Relaxed point defects in Pb3Ru3O11 (Pn-3)

Each is one defect in a periodic cell, named by the atoms that it adds and removes. Nearby atoms may have rearranged, and its site needn't be the most stable one. Unless it was free, the lattice is the bulk crystal's, which may come from another functional.

One O vacancy (O43Pb12Ru12, net moment 0.6 μB), relaxed in r2SCAN:
67
Lattice="9.5046 -0.0173 -0.0173 -0.0173 9.5046 0.0173 -0.0173 0.0173 9.5046" pbc="T T T"
O 3.83 7.019 0.398
O 0.902 7.162 0.416
Ru 7.18 2.391 0.845
O 7.154 0.385 0.882
O 7.069 4.34 0.937
Pb 3.953 1.17 1.178
Pb 1.166 3.962 1.192
O 7.109 7.135 1.166
O 3.386 3.396 1.363
O 5.898 2.336 2.328
O 5.129 5.69 2.313
O 8.353 2.337 2.359
Ru 7.121 5.634 2.363
O 9.104 5.65 2.439
O 2.314 5.896 2.363
Ru 3.854 7.116 2.381
Ru 0.847 7.19 2.408
O 2.347 8.357 2.351
Ru 7.113 8.638 2.386
O 9.065 8.575 2.375
O 5.106 8.604 2.468
O 3.401 1.336 3.415
O 1.345 3.388 3.396
O 7.097 7.121 3.58
Pb 3.65 3.671 3.686
O 7.04 0.391 3.806
O 7.189 4.343 3.83
Ru 7.125 2.367 3.85
Pb 1.151 1.185 3.955
O 3.763 7.19 4.337
O 0.873 7.075 4.383
Pb 9.468 4.766 4.752
Pb 4.724 9.488 4.777
O 5.688 2.296 5.139
O 8.602 2.425 5.115
O 2.274 5.136 5.658
Ru 2.35 7.118 5.651
O 2.418 9.124 5.695
Pb 5.823 5.835 5.818
Pb 8.351 8.366 5.819
O 2.327 2.35 5.901
O 8.12 6.082 6.066
O 6.035 8.159 6.062
O 4.358 0.903 7.039
O 7.119 1.167 7.139
Ru 5.616 2.392 7.103
Ru 8.622 2.356 7.116
O 7.119 3.583 7.093
O 0.371 3.864 7.052
Ru 2.334 3.867 7.14
O 3.547 7.133 7.147
O 1.137 7.152 7.135
O 0.392 0.932 7.166
Ru 2.379 0.857 7.166
O 4.317 3.797 7.174
O 6.047 6.067 8.135
O 8.104 8.124 8.126
O 2.346 2.367 8.352
Pb 8.342 5.811 8.35
Pb 5.791 8.368 8.373
O 2.405 5.154 8.575
O 2.336 9.115 8.634
Ru 2.334 7.13 8.656
O 8.569 2.377 9.075
O 5.645 2.47 9.113
Pb 9.356 9.392 9.393
Pb 4.738 4.766 9.489
